Relaxed point defects in HgZnMg30Se32 (Pm-3m)

Each is one defect in a periodic cell, named by the atoms that it adds and removes. Nearby atoms may have rearranged, and its site needn't be the most stable one. Unless it was free, the lattice is the bulk crystal's, which may come from another functional.

One Hg vacancy (Mg30Se32Zn, charge -2), relaxed in r2SCAN+rVV10:
63
Lattice="10.9228 0 0 0 10.9228 0 0 0 10.9228" pbc="T T T"
Se 2.82 0.002 0.001
Se 10.921 8.104 0.001
Mg 2.682 0.001 2.679
Mg 0.004 2.678 2.675
Se 2.744 2.741 2.738
Mg 5.466 2.723 2.719
Se 8.187 2.738 2.734
Mg 2.726 5.462 2.721
Mg 8.203 5.458 2.719
Mg 0.002 8.242 2.679
Se 2.743 8.183 2.738
Mg 5.464 8.199 2.722
Se 8.184 8.181 2.738
Mg 8.247 10.92 2.675
Se 5.462 -0.001 2.768
Se 0.003 5.461 2.769
Se 5.465 5.46 2.777
Se 0.004 10.921 2.817
Mg 0.002 0 5.46
Se 2.774 0.002 5.459
Mg 5.464 0 5.458
Se 8.153 -0.001 5.46
Mg 2.726 2.725 5.458
Mg 8.203 2.722 5.455
Se 0.003 2.772 5.459
Se 5.465 2.779 5.456
Mg 0.001 5.462 5.459
Se 2.781 5.464 5.461
Zn 5.463 5.462 5.458
Se 8.145 5.459 5.456
Se 5.46 8.143 5.461
Se -0.001 8.151 5.46
Mg 2.723 8.202 5.462
Mg 8.2 8.198 5.458
Se 5.462 0.002 8.148
Se 10.92 0.002 8.103
Se -0.001 5.462 8.149
Se 5.46 5.464 8.14
Mg 2.678 0.002 8.244
Mg 8.243 0 8.241
Mg 0.001 2.679 8.241
Se 2.742 2.743 8.179
Mg 5.463 2.724 8.196
Se 8.184 2.741 8.177
Mg 2.723 5.465 8.198
Mg 8.199 5.461 8.195
Mg -0.001 8.245 8.244
Se 2.74 8.185 8.182
Mg 5.459 8.201 8.198
Se 8.182 8.182 8.179
Mg 5.463 0.001 10.92
Mg 2.682 2.681 10.92
Mg 8.247 2.677 10.917
Se 0.003 2.819 10.918
Se 5.463 2.772 10.919
Mg 0.002 5.462 10.921
Se 2.773 5.462 10.921
Mg 5.463 5.462 10.92
Se 8.153 5.461 10.918
Mg 2.678 8.246 10.922
Se 5.462 8.152 10.922
Mg 8.243 8.243 10.92
Se 8.105 10.92 10.918

One Zn vacancy (HgMg30Se32, charge -2), loosely relaxed in r2SCAN+rVV10:
63
Lattice="10.9228 0 0 0 10.9228 0 0 0 10.9228" pbc="T T T"
Se 8.14 0.01 0.001
Mg 8.167 2.76 0.002
Se 10.918 2.787 0.002
Se 5.461 5.469 2.639
Mg 2.753 0.002 2.746
Se 5.46 0.002 2.699
Se 2.712 2.719 2.708
Se 8.199 2.729 2.721
Se 10.922 5.465 2.698
Mg 0.002 8.173 2.746
Se 2.72 8.209 2.706
Se 8.205 8.211 2.711
Mg 8.168 0.01 2.752
Se 10.918 0.01 2.777
Mg 5.456 2.788 2.781
Mg 10.916 2.759 2.753
Mg 2.781 5.463 2.776
Mg 8.137 5.469 2.782
Mg 5.462 8.144 2.778
Mg 2.788 8.138 5.448
Mg 0.002 0.003 5.456
Se 2.706 0.002 5.453
Mg 5.462 0.002 5.456
Se 8.219 0.002 5.459
Se 5.462 2.646 5.461
Se 0.001 2.708 5.46
Mg 2.784 2.782 5.453
Mg 8.139 2.788 5.462
Mg 0.001 5.464 5.455
Se 2.645 5.46 5.456
Se 8.279 5.467 5.458
Mg 8.143 8.144 5.456
Se 0.001 8.221 5.454
Se 5.465 8.283 5.453
Mg 5.463 2.786 8.137
Mg 2.788 5.459 8.13
Mg 8.142 5.465 8.138
Mg 5.47 8.141 8.132
Se 0.008 10.919 8.134
Se 5.466 0.004 8.211
Mg 8.172 0.004 8.166
Se 2.719 2.717 8.198
Se 8.206 2.72 8.204
Mg 0.001 2.755 8.166
Se 0.003 5.462 8.211
Mg 0.01 8.169 8.162
Se 2.728 8.198 8.19
Se 8.214 8.21 8.2
Mg 2.758 10.918 8.161
Se 5.464 5.462 8.274
Hg 0.001 0.002 10.918
Mg 5.462 0.003 10.916
Se 5.459 2.706 10.917
Mg 2.753 2.755 10.915
Mg 0.001 5.465 10.916
Se 2.707 5.462 10.918
Mg 5.463 5.462 10.918
Se 8.22 5.468 10.919
Se 0.008 8.142 10.91
Mg 2.757 8.17 10.908
Se 5.464 8.219 10.92
Mg 8.172 8.174 10.916
Se 2.785 10.92 10.911

One interstitial Se atom (HgMg30Se33Zn, charge -2), relaxed in r2SCAN+rVV10:
65
Lattice="10.9228 0 0 0 10.9228 0 0 0 10.9228" pbc="T T T"
Mg 5.447 5.442 0.003
Hg 0.145 0.168 0.166
Se 1.843 1.906 1.907
Mg 5.625 2.666 2.668
Se 8.144 2.698 2.701
Se 10.919 5.427 2.745
Mg 8.167 5.479 2.711
Mg 2.708 5.607 2.699
Se 2.72 8.13 2.722
Se 8.146 8.14 2.723
Mg 10.842 8.15 2.731
Mg 5.483 8.16 2.714
Mg 2.715 10.638 2.705
Mg 8.177 10.826 2.715
Se 5.426 10.902 2.743
Mg 10.629 2.777 2.783
Se 5.529 5.513 2.78
Se 10.732 10.689 3.066
Se 3.254 3.218 3.222
Mg 5.447 0 5.445
Se 10.918 2.742 5.43
Se 8.156 5.444 5.448
Se 2.742 10.914 5.416
Mg 8.166 2.708 5.483
Se 5.529 2.776 5.515
Mg 0.005 5.455 5.457
Se 2.773 5.526 5.527
Zn 5.447 5.451 5.453
Se 10.909 8.1 5.487
Mg 2.714 8.173 5.488
Se 5.451 8.151 5.455
Mg 8.18 8.175 5.453
Mg 10.865 10.849 5.541
Se 8.099 10.903 5.477
Mg 2.706 2.693 5.609
Se 2.72 2.718 8.134
Se 8.146 2.72 8.143
Se 10.908 5.484 8.1
Se 5.475 10.905 8.095
Se 10.909 10.914 8.072
Mg 5.482 2.711 8.163
Mg 10.841 2.728 8.152
Mg 2.713 5.486 8.175
Se 5.45 5.452 8.151
Mg 8.179 5.45 8.178
Se 2.718 8.156 8.157
Mg 5.449 8.178 8.181
Se 8.17 8.17 8.172
Mg 10.897 8.198 8.201
Mg 2.719 10.846 8.167
Mg 8.195 10.895 8.19
Mg 2.709 2.714 10.642
Se 10.733 3.066 10.691
Se 3.071 10.72 10.727
Mg 8.176 2.713 10.83
Mg 2.72 8.162 10.849
Se 5.424 2.74 10.905
Se 2.743 5.417 10.917
Se 8.097 5.473 10.905
Mg 10.863 5.541 10.852
Se 5.477 8.092 10.909
Se 10.909 8.071 10.918
Mg 8.195 8.186 10.898
Mg 5.543 10.854 10.856
Se 8.069 10.901 10.903

One interstitial Mg atom (HgMg31Se32Zn, charge +2), loosely relaxed in r2SCAN+rVV10:
65
Lattice="10.9228 0 0 0 10.9228 0 0 0 10.9228" pbc="T T T"
Mg 8.153 5.416 2.649
Se 2.69 2.688 2.688
Mg 5.415 2.655 2.653
Se 8.14 2.703 2.702
Mg 10.881 2.691 2.691
Mg 2.657 5.417 2.652
Se 5.421 5.421 2.675
Se 10.865 5.428 2.708
Se 2.697 8.146 2.696
Se 8.149 8.149 2.653
Mg 10.911 8.148 2.658
Mg 5.414 8.154 2.656
Mg 2.692 10.883 2.69
Se 5.425 10.865 2.711
Mg 8.146 10.914 2.662
Se 10.87 10.878 2.755
Mg 5.194 5.193 5.198
Mg 8.376 8.376 5.188
Mg 8.154 2.649 5.415
Mg 2.655 2.652 5.415
Se 5.421 2.671 5.422
Se 10.865 2.708 5.428
Se 2.671 5.419 5.421
Se 8.158 5.396 5.394
Mg 10.916 5.415 5.416
Se 5.409 8.15 5.413
Se 10.908 8.137 5.417
Mg 2.654 8.151 5.414
Se 2.713 10.861 5.424
Mg 5.419 10.911 5.419
Se 8.138 10.909 5.424
Mg 10.916 10.911 5.42
Zn 6.8 6.776 6.77
Se 2.698 2.698 8.144
Se 8.148 2.654 8.148
Mg 10.911 2.66 8.147
Se 5.409 5.414 8.146
Se 10.906 5.418 8.136
Se 2.659 8.143 8.143
Mg 10.911 8.142 8.142
Mg 2.664 10.907 8.145
Se 5.423 10.909 8.139
Mg 8.144 10.91 8.145
Se 10.866 10.858 8.084
Mg 5.414 2.654 8.155
Mg 2.651 5.415 8.151
Se 8.157 8.163 8.16
Mg 8.371 5.19 8.375
Mg 5.196 8.368 8.37
Mg 2.692 2.691 10.882
Se 5.426 2.714 10.863
Mg 8.146 2.663 10.913
Se 10.87 2.757 10.878
Se 2.714 5.425 10.86
Mg 5.418 5.42 10.915
Se 8.137 5.424 10.909
Mg 10.915 5.421 10.91
Mg 2.663 8.146 10.906
Se 5.422 8.138 10.909
Mg 8.143 8.145 10.909
Se 10.865 8.084 10.857
Se 2.759 10.87 10.87
Mg 5.423 10.915 10.914
Se 8.086 10.865 10.865
Hg 10.898 10.894 10.894

One interstitial Hg atom (Hg2Mg30Se32Zn, charge +2), relaxed in r2SCAN+rVV10:
65
Lattice="10.9228 0 0 0 10.9228 0 0 0 10.9228" pbc="T T T"
Se 2.788 0.017 0.018
Se 0.024 2.791 0.021
Mg 5.578 2.546 2.547
Se 5.618 5.547 2.515
Mg 2.528 5.557 2.508
Se 8.194 2.699 2.7
Mg 10.906 2.718 2.719
Se 10.88 5.446 2.727
Mg 8.241 5.451 2.671
Se 2.719 8.158 2.706
Mg 5.471 8.208 2.66
Se 8.205 8.2 2.716
Mg 10.905 8.211 2.707
Mg 2.734 10.889 2.715
Se 5.447 10.87 2.721
Mg 8.21 10.898 2.705
Se 0.026 0.021 2.789
Se 2.785 2.785 2.784
Hg 4.422 4.529 4.519
Se 10.881 2.726 5.446
Se 8.213 5.391 5.391
Mg 10.828 5.446 5.446
Se 5.4 8.211 5.395
Se 10.895 8.175 5.446
Mg 8.258 8.271 5.407
Se 2.727 10.867 5.434
Mg 5.442 10.852 5.44
Se 8.162 10.912 5.449
Mg 10.876 10.884 5.446
Se 5.611 2.519 5.545
Mg 8.238 2.671 5.451
Mg 2.666 8.243 5.457
Mg 2.533 2.51 5.558
Se 2.467 5.642 5.646
Zn 6.088 6.081 6.079
Se 8.134 8.132 8.132
Se 10.908 10.897 8.102
Se 2.717 2.705 8.161
Mg 5.47 2.662 8.207
Se 8.203 2.717 8.199
Mg 10.904 2.707 8.21
Se 5.4 5.396 8.209
Se 10.896 5.446 8.173
Mg 2.667 5.456 8.245
Se 2.718 8.207 8.207
Mg 10.898 8.176 8.176
Mg 2.711 10.898 8.212
Se 5.446 10.907 8.16
Mg 8.175 10.895 8.177
Mg 8.258 5.408 8.269
Mg 5.408 8.266 8.264
Mg 5.442 5.441 10.849
Mg 2.734 2.714 10.89
Se 5.447 2.72 10.869
Mg 8.209 2.706 10.898
Se 2.728 5.434 10.868
Se 8.162 5.45 10.91
Mg 10.876 5.446 10.883
Se 10.909 8.102 10.897
Mg 2.711 8.212 10.898
Se 5.446 8.162 10.905
Mg 8.176 8.177 10.895
Mg 5.444 10.883 10.881
Se 8.1 10.902 10.902
Hg 10.891 10.9 10.899

One interstitial Hg atom (Hg2Mg30Se32Zn, charge +1, atomic moments summing to 0.6 μB), loosely relaxed in r2SCAN+rVV10:
65
Lattice="10.9228 0 0 0 10.9228 0 0 0 10.9228" pbc="T T T"
Se 5.456 5.448 2.499
Mg 5.438 2.65 2.65
Mg 2.652 5.436 2.646
Se 2.714 2.716 2.715
Se 8.149 2.69 2.689
Mg 10.891 2.701 2.701
Mg 8.16 5.423 2.665
Se 10.873 5.433 2.69
Se 2.692 8.147 2.689
Mg 5.424 8.159 2.667
Se 8.167 8.168 2.678
Mg 10.905 8.154 2.672
Mg 2.705 10.891 2.703
Se 5.43 10.867 2.694
Mg 8.155 10.905 2.675
Se 10.888 10.891 2.76
Hg 5.088 5.106 5.108
Mg 8.349 8.354 5.265
Se 5.457 2.498 5.448
Mg 2.653 2.646 5.435
Mg 8.161 2.665 5.421
Se 10.873 2.691 5.432
Se 8.288 5.39 5.39
Mg 10.859 5.431 5.431
Mg 2.666 8.16 5.422
Se 10.909 8.171 5.424
Se 5.402 8.287 5.403
Se 2.695 10.865 5.427
Mg 5.435 10.864 5.436
Se 8.174 10.914 5.436
Mg 10.912 10.908 5.425
Se 2.489 5.457 5.457
Zn 6.608 6.589 6.588
Se 2.692 2.69 8.146
Se 8.097 8.092 8.091
Mg 10.906 8.144 8.143
Mg 8.146 10.902 8.148
Se 10.863 10.856 8.093
Mg 5.424 2.668 8.158
Se 8.167 2.679 8.167
Mg 10.904 2.673 8.154
Mg 2.667 5.423 8.159
Se 10.91 5.425 8.17
Se 2.683 8.165 8.164
Mg 2.677 10.902 8.154
Se 5.432 10.913 8.173
Se 5.402 5.404 8.286
Mg 5.269 8.348 8.349
Mg 8.348 5.266 8.354
Mg 2.705 2.703 10.89
Se 5.43 2.696 10.867
Mg 8.155 2.675 10.904
Se 10.888 2.761 10.891
Se 2.697 5.428 10.865
Mg 5.435 5.436 10.864
Se 8.172 5.436 10.914
Mg 10.912 5.426 10.908
Mg 8.146 8.148 10.902
Se 10.862 8.092 10.855
Mg 2.677 8.154 10.901
Se 5.431 8.173 10.912
Se 2.764 10.888 10.888
Mg 5.429 10.912 10.912
Se 8.093 10.86 10.86
Hg 10.901 10.898 10.897

One interstitial Zn atom (HgMg30Se32Zn2, charge +2), loosely relaxed in r2SCAN+rVV10:
65
Lattice="10.9228 0 0 0 10.9228 0 0 0 10.9228" pbc="T T T"
Se 2.789 0.026 0.025
Se 0.026 2.787 0.032
Se 8.159 5.449 0.002
Se 5.448 8.157 0
Mg 5.607 2.53 2.53
Mg 2.529 5.602 2.521
Se 8.193 2.713 2.713
Mg 10.893 2.741 2.74
Se 5.507 5.494 2.671
Mg 8.212 5.455 2.696
Se 10.88 5.454 2.73
Se 2.714 8.189 2.708
Mg 5.459 8.206 2.697
Se 8.191 8.19 2.723
Mg 10.9 8.211 2.715
Mg 2.74 10.891 2.731
Se 5.449 10.877 2.729
Mg 8.208 10.9 2.717
Se 0.027 0.034 2.785
Se 2.81 2.813 2.812
Zn 4.294 4.31 4.308
Se 8.16 0.003 5.447
Se 8.2 5.424 5.423
Mg 10.912 5.447 5.446
Se 5.429 8.183 5.432
Mg 8.246 8.249 5.43
Se 10.922 8.165 5.443
Se 2.731 10.872 5.443
Mg 5.445 10.907 5.442
Mg 10.883 10.885 5.449
Se 5.506 2.673 5.492
Mg 8.212 2.696 5.454
Se 10.879 2.73 5.453
Se 2.664 5.509 5.509
Mg 2.699 8.207 5.455
Mg 2.529 2.522 5.603
Zn 5.946 5.927 5.932
Se 10.915 10.906 8.115
Se 5.448 0.001 8.157
Se 2.715 2.71 8.19
Mg 5.459 2.697 8.205
Se 8.191 2.725 8.19
Mg 10.9 2.716 8.211
Se 5.427 5.431 8.188
Mg 8.246 5.431 8.248
Se 10.921 5.444 8.163
Mg 2.697 5.456 8.207
Se 2.727 8.187 8.187
Mg 5.431 8.247 8.246
Se 8.155 8.153 8.153
Mg 10.907 8.177 8.177
Mg 2.72 10.895 8.208
Mg 8.178 10.904 8.177
Mg 2.739 2.732 10.892
Se 5.45 2.73 10.875
Mg 8.208 2.719 10.9
Se 2.731 5.444 10.872
Mg 5.445 5.444 10.908
Mg 10.882 5.45 10.885
Se 10.915 8.115 10.905
Mg 2.72 8.209 10.894
Mg 8.178 8.179 10.904
Mg 5.448 10.883 10.882
Se 8.11 10.914 10.913
Hg 10.893 10.899 10.898

Se in place of one Mg atom (HgMg29Se33Zn, charge +2), loosely relaxed in r2SCAN+rVV10:
64
Lattice="10.9228 0 0 0 10.9228 0 0 0 10.9228" pbc="T T T"
Se 0.004 2.756 0.001
Se 5.467 10.915 2.646
Se 2.744 2.714 2.711
Se 8.192 2.719 2.716
Mg 0.005 2.751 2.749
Se 0.002 5.459 2.736
Mg 2.736 5.457 2.733
Se 5.469 5.459 2.693
Mg 8.197 5.457 2.735
Mg 0.003 8.166 2.744
Se 2.736 8.197 2.707
Se 8.192 8.199 2.709
Se 0.004 0.003 2.755
Mg 8.216 -0.001 2.759
Mg 5.47 2.763 2.763
Mg 5.465 8.152 2.766
Mg 2.711 10.918 2.759
Zn 5.461 5.452 5.445
Mg 5.462 10.913 5.419
Se 0.002 2.739 5.457
Mg 2.735 2.736 5.453
Se 5.468 2.695 5.457
Mg 8.197 2.738 5.455
Mg 0 5.454 5.451
Se 2.845 5.453 5.451
Se 8.079 5.457 5.455
Se 0.002 8.17 5.451
Mg 2.731 8.174 5.451
Se 5.459 8.214 5.459
Mg 8.192 8.175 5.453
Mg 0.002 10.916 5.451
Se 2.766 10.919 5.456
Se 8.161 10.916 5.462
Mg 5.463 2.766 8.149
Mg 5.459 8.141 8.14
Se -0.001 10.909 8.149
Mg 2.702 10.911 8.149
Mg 0.002 2.745 8.164
Se 2.736 2.709 8.194
Se 8.191 2.711 8.197
Se 0.002 5.453 8.168
Mg 2.732 5.453 8.171
Se 5.459 5.459 8.21
Mg 8.191 5.454 8.173
Mg 0 8.161 8.159
Se 2.737 8.192 8.19
Se 8.184 8.196 8.195
Mg 8.219 10.915 8.153
Se 5.458 10.918 8.266
Se 5.467 2.649 10.913
Mg 2.712 2.761 10.914
Mg 8.217 2.759 10.919
Mg 5.464 5.418 10.909
Mg 0.002 5.452 10.914
Se 2.769 5.459 10.917
Se 8.159 5.462 10.914
Se -0.001 8.151 10.907
Mg 2.704 8.152 10.909
Mg 8.219 8.154 10.913
Se 5.458 8.269 10.917
Se 2.815 10.912 10.91
Se 5.459 10.895 10.896
Se 8.111 10.919 10.918
Hg 10.92 10.917 10.915

Se in place of one Mg atom (HgMg29Se33Zn, charge -2), relaxed in r2SCAN+rVV10:
64
Lattice="10.9228 0 0 0 10.9228 0 0 0 10.9228" pbc="T T T"
Se 2.519 0.012 0.006
Hg 10.878 0.031 0.028
Mg 2.749 2.723 0.009
Se 5.462 2.706 0.001
Mg 8.178 2.717 0.008
Se 0.007 2.928 0.018
Se 8.189 5.437 0.014
Mg 0.003 5.473 0.017
Se 2.739 5.453 0.013
Se 0.009 8.022 0.026
Mg 2.795 8.218 0.018
Mg 8.151 8.187 0.028
Se 5.476 7.8 0.442
Mg 2.747 0.014 2.717
Se 5.462 0.004 2.71
Mg 8.177 0.01 2.717
Mg 0.012 2.736 2.732
Se 2.731 2.748 2.744
Mg 5.471 2.698 2.695
Se 8.21 2.743 2.741
Mg 2.738 5.481 2.737
Mg 8.2 5.476 2.739
Se 5.47 5.435 2.827
Se 0.007 5.471 2.792
Mg 0.01 8.221 2.75
Se 2.701 8.2 2.785
Se 8.24 8.198 2.78
Se 0.005 0.022 2.924
Mg 5.468 8.259 2.906
Mg 5.458 0.008 5.277
Se 2.735 0.018 5.447
Se 8.186 0.017 5.439
Se 5.469 2.831 5.435
Zn 5.459 5.385 5.378
Mg -0.001 0.021 5.47
Mg 2.737 2.743 5.476
Mg 8.199 2.742 5.474
Se 0.006 2.794 5.468
Mg 0.002 5.479 5.476
Se 2.769 5.485 5.481
Se 8.158 5.482 5.481
Mg 2.693 8.215 5.484
Se 5.466 8.163 5.496
Mg 8.236 8.211 5.481
Se 10.921 8.171 5.486
Se 5.464 0.426 7.812
Se 0.006 0.029 8.02
Mg 5.476 8.069 8.062
Mg 2.781 0.026 8.208
Mg 8.142 0.029 8.188
Mg 0.008 2.753 8.217
Se 2.699 2.79 8.196
Se 8.236 2.778 8.196
Mg 2.694 5.487 8.211
Se 5.466 5.497 8.163
Mg 8.233 5.482 8.209
Se 10.92 5.488 8.166
Mg 0.007 8.23 8.228
Se 2.698 8.195 8.191
Se 8.231 8.201 8.199
Mg 5.466 2.899 8.252
Se 5.432 9.796 9.823
Mg 5.46 5.27 10.921
Se 8.312 10.921 10.92

Se in place of one Mg atom (HgMg29Se33Zn, charge -4), loosely relaxed in r2SCAN+rVV10:
64
Lattice="10.9228 0 0 0 10.9228 0 0 0 10.9228" pbc="T T T"
Hg 0.862 0.024 0.016
Se 9.312 0.036 0.022
Se 5.334 7.925 0.004
Mg 8.02 10.921 2.365
Se 2.678 2.743 2.74
Mg 5.406 2.677 2.674
Se 8.139 2.704 2.703
Mg 10.862 2.679 2.675
Mg 2.682 5.456 2.707
Mg 8.13 5.459 2.665
Se 2.668 8.167 2.748
Mg 5.397 8.236 2.677
Se 8.133 8.217 2.7
Mg 10.855 8.24 2.683
Mg 2.737 10.914 2.735
Se 5.413 5.455 2.831
Se 10.859 5.462 2.78
Se 0.039 10.918 2.952
Se 5.36 10.92 2.967
Mg 5.437 -0.001 5.446
Se 2.673 10.92 5.449
Se 8.159 0 5.459
Mg 10.865 0 5.468
Mg 2.682 2.71 5.451
Mg 8.13 2.668 5.456
Se 5.412 2.836 5.452
Se 10.859 2.782 5.458
Se 2.672 5.461 5.457
Zn 5.424 5.46 5.46
Se 8.133 5.462 5.458
Mg 10.86 5.463 5.46
Se 5.408 8.085 5.457
Se 10.852 8.143 5.463
Mg 2.676 8.208 5.458
Mg 8.123 8.257 5.46
Se 5.333 0.006 7.924
Se 0.03 0.002 7.985
Se 5.409 5.46 8.085
Se 10.852 5.467 8.139
Mg 2.723 0 8.172
Mg 5.397 2.68 8.233
Se 8.132 2.705 8.211
Mg 10.855 2.686 8.236
Se 2.669 2.753 8.163
Mg 2.676 5.463 8.205
Se 2.667 8.172 8.168
Se 8.123 8.22 8.219
Mg 10.848 8.245 8.24
Mg 5.391 8.252 8.25
Mg 8.123 5.464 8.254
Mg 7.983 0.003 8.564
Mg 8.024 2.384 10.916
Mg 2.738 2.742 10.91
Se 0.043 2.96 10.915
Se 5.357 2.968 10.916
Mg 5.437 5.448 10.92
Se 2.674 5.456 10.917
Se 8.159 5.451 10.92
Mg 10.865 5.475 10.92
Se 0.027 7.991 10.921
Mg 2.723 8.176 10.919
Mg 7.982 8.575 10.921
Se 3.355 10.903 10.901
Se 6.581 10.89 10.888

Se in place of one Mg atom (HgMg29Se33Zn, charge +1, atomic moments summing to 0.7 μB), loosely relaxed in r2SCAN+rVV10:
64
Lattice="10.9228 0 0 0 10.9228 0 0 0 10.9228" pbc="T T T"
Se 5.472 10.914 2.637
Mg 0.008 2.735 2.733
Se 2.748 2.714 2.712
Se 8.194 2.72 2.718
Mg 2.731 5.452 2.73
Se 5.469 5.453 2.711
Mg 8.203 5.455 2.733
Mg 0.002 8.177 2.732
Se 2.744 8.191 2.715
Se 8.184 8.191 2.717
Mg 2.695 10.914 2.741
Mg 8.238 10.917 2.744
Mg 5.473 2.755 2.753
Se 0.005 5.458 2.757
Mg 5.464 8.154 2.758
Se 0.004 10.917 2.858
Zn 5.462 5.452 5.446
Se 2.801 10.918 5.45
Mg 5.462 10.913 5.437
Mg 2.731 2.733 5.45
Se 5.469 2.714 5.451
Mg 8.203 2.736 5.453
Se 0.004 2.758 5.456
Mg 0.001 5.455 5.452
Se 2.836 5.454 5.452
Se 8.088 5.456 5.454
Se 0 8.152 5.451
Mg 2.724 8.175 5.452
Se 5.459 8.195 5.458
Mg 8.197 8.176 5.455
Mg 0.002 10.917 5.455
Se 8.125 10.915 5.46
Se -0.001 5.454 8.149
Mg 5.455 8.15 8.149
Se 10.92 10.916 8.051
Mg 0.002 2.734 8.175
Se 2.743 2.717 8.189
Se 8.184 2.719 8.19
Mg 5.463 2.759 8.152
Mg 2.724 5.454 8.174
Se 5.458 5.459 8.192
Mg 8.196 5.457 8.174
Se 2.733 8.19 8.187
Se 8.18 8.195 8.193
Mg 10.919 8.176 8.174
Mg 2.684 10.914 8.161
Mg 8.232 10.918 8.167
Se 5.451 10.916 8.275
Se 5.472 2.638 10.912
Mg 2.695 2.743 10.912
Mg 8.237 2.745 10.916
Se 0.003 2.86 10.915
Mg 5.462 5.435 10.91
Mg 0.002 5.456 10.915
Se 2.803 5.452 10.916
Se 8.123 5.462 10.912
Se 10.92 8.052 10.914
Mg 2.685 8.163 10.912
Mg 8.233 8.17 10.916
Se 5.452 8.279 10.915
Se 2.612 10.912 10.909
Se 5.473 10.904 10.905
Se 8.322 10.92 10.919
Hg 10.918 10.919 10.917

Se in place of one Mg atom (HgMg29Se33Zn, charge -1, atomic moments summing to 0.7 μB), loosely relaxed in r2SCAN+rVV10:
64
Lattice="10.9228 0 0 0 10.9228 0 0 0 10.9228" pbc="T T T"
Mg 2.771 2.708 0.006
Mg 8.166 2.703 0.013
Se 0.011 2.847 0.014
Mg 5.462 5.285 0.001
Mg 0.005 5.444 0.015
Se 2.734 5.437 0.009
Se 8.195 5.441 0.016
Se 0.006 8.038 0.022
Mg 2.721 8.139 0.052
Mg 8.207 8.158 0.068
Se 5.471 7.846 0.432
Mg 2.77 0.01 2.706
Mg 8.167 0.015 2.702
Mg 0.01 2.742 2.74
Se 2.734 2.736 2.733
Mg 5.473 2.697 2.695
Se 8.209 2.743 2.741
Mg 2.741 5.472 2.744
Mg 8.197 5.475 2.748
Se 5.466 10.921 2.738
Se 0.01 0.016 2.845
Se 5.469 5.436 2.826
Se 0.008 5.47 2.779
Mg 0.008 8.208 2.768
Se 2.699 8.2 2.783
Se 8.242 8.204 2.79
Mg 5.473 8.255 2.919
Mg 5.462 0.007 5.288
Mg 0.004 0.018 5.442
Se 2.734 0.012 5.435
Se 8.195 0.018 5.44
Se 5.468 2.832 5.435
Zn 5.459 5.394 5.386
Mg 2.74 2.748 5.469
Se 0.008 2.781 5.467
Mg 8.197 2.75 5.473
Mg 0 5.474 5.47
Se 2.768 5.484 5.481
Se 8.156 5.488 5.486
Mg 2.699 8.203 5.488
Se 5.462 8.176 5.504
Mg 8.223 8.209 5.494
Se 10.92 8.175 5.501
Se 5.468 0.426 7.849
Se 0.005 0.025 8.037
Mg 2.722 0.055 8.137
Mg 5.437 8.091 8.085
Mg 8.203 0.069 8.157
Mg 0.007 2.769 8.205
Se 2.698 2.786 8.197
Se 8.24 2.791 8.202
Mg 5.471 2.916 8.248
Mg 2.699 5.49 8.199
Se 5.461 5.506 8.175
Mg 8.222 5.496 8.207
Se 10.919 5.503 8.171
Se 2.722 8.214 8.212
Se 8.165 8.236 8.235
Mg 10.916 8.227 8.224
Se 5.396 9.876 9.89
Se 5.466 2.737 10.919
Se 2.619 10.879 10.877
Se 8.299 10.895 10.894
Hg 10.901 10.916 10.914

Se in place of one Zn atom (HgMg30Se33, charge +1, atomic moments summing to 0.7 μB), loosely relaxed in r2SCAN+rVV10:
64
Lattice="10.9228 0 0 0 10.9228 0 0 0 10.9228" pbc="T T T"
Se 8.135 0.011 0.002
Mg 8.182 2.744 0.007
Se 10.914 2.79 0.002
Se 5.455 5.47 2.567
Mg 2.728 0.003 2.716
Mg 8.185 0.012 2.728
Se 2.724 2.731 2.732
Mg 5.451 2.743 2.688
Se 8.179 2.746 2.745
Mg 10.913 2.74 2.727
Mg 2.733 5.463 2.68
Mg 8.182 5.473 2.685
Mg 0 8.197 2.717
Se 2.728 8.197 2.719
Mg 5.462 8.193 2.676
Se 8.194 8.201 2.733
Se 5.458 0.007 2.786
Se 10.914 0.011 2.81
Se 10.917 5.467 2.787
Se 2.823 5.458 5.446
Se 5.47 8.097 5.445
Se 0.003 8.153 5.449
Mg 2.708 8.215 5.443
Se 2.773 10.921 5.449
Mg 0.001 0.002 5.456
Mg 5.463 0.005 5.455
Se 8.151 0.006 5.46
Mg 2.704 2.706 5.454
Mg 8.214 2.709 5.469
Se 5.457 2.83 5.467
Se 10.918 2.776 5.46
Mg 0.019 5.466 5.456
Se 5.471 5.462 5.454
Se 8.093 5.472 5.467
Mg 8.224 8.226 5.455
Se 0.003 5.461 8.125
Se 0.007 10.918 8.104
Se 5.464 10.921 8.125
Mg 8.194 0.004 8.193
Se 2.726 2.728 8.178
Mg 5.46 2.736 8.233
Se 8.194 2.732 8.193
Mg 10.921 2.732 8.194
Mg 2.74 5.456 8.224
Mg 8.19 5.465 8.238
Mg 0.009 8.188 8.181
Se 2.742 8.183 8.166
Mg 5.468 8.186 8.228
Se 8.196 8.198 8.177
Mg 2.737 10.916 8.182
Se 5.467 5.459 8.341
Hg 0.001 0.005 10.917
Mg 5.461 0.002 10.917
Mg 2.73 2.734 10.917
Se 5.455 2.699 10.921
Mg 0 5.464 10.917
Se 2.695 5.458 10.915
Mg 5.461 5.465 10.916
Se 8.226 5.47 10.921
Se 0.008 8.139 10.908
Mg 2.742 8.184 10.904
Se 5.467 8.23 10.915
Mg 8.191 8.195 10.917
Se 2.787 10.918 10.908
